Relaxed crystal structures

Zr3Pb (I-4), relaxed in r2SCAN:
{"group": "I-4", "cell": {"a": 11.488, "c": 5.854}, "sites": [["Zr", "8g", 0.0262, 0.1473, 0.2333], ["Zr", "8g", 0.0838, 0.6048, 0.054], ["Zr", "8g", 0.1862, 0.7169, 0.4815], ["Pb", "8g", 0.0331, 0.2113, 0.7299]]}

HfZr3 (P63/mmc), relaxed in r2SCAN:
{"group": "P6_3/mmc", "cell": {"a": 6.471, "c": 5.125}, "sites": [["Hf", "2c", "1/3", "2/3", 0.25], ["Zr", "6h", 0.8327, 0.6654, 0.25]]}

ScZr3 (P63/mmc), relaxed in LDA:
{"group": "P6_3/mmc", "cell": {"a": 6.323, "c": 5.022}, "sites": [["Sc", "2c", "1/3", "2/3", 0.25], ["Zr", "6h", 0.8327, 0.6654, 0.25]]}

Zr3Sn (I-4), relaxed in r2SCAN:
{"group": "I-4", "cell": {"a": 11.414, "c": 5.777}, "sites": [["Zr", "8g", 0.0259, 0.1448, 0.2317], ["Zr", "8g", 0.0831, 0.6062, 0.0462], ["Zr", "8g", 0.1867, 0.7173, 0.4852], ["Sn", "8g", 0.0337, 0.2105, 0.7272]]}
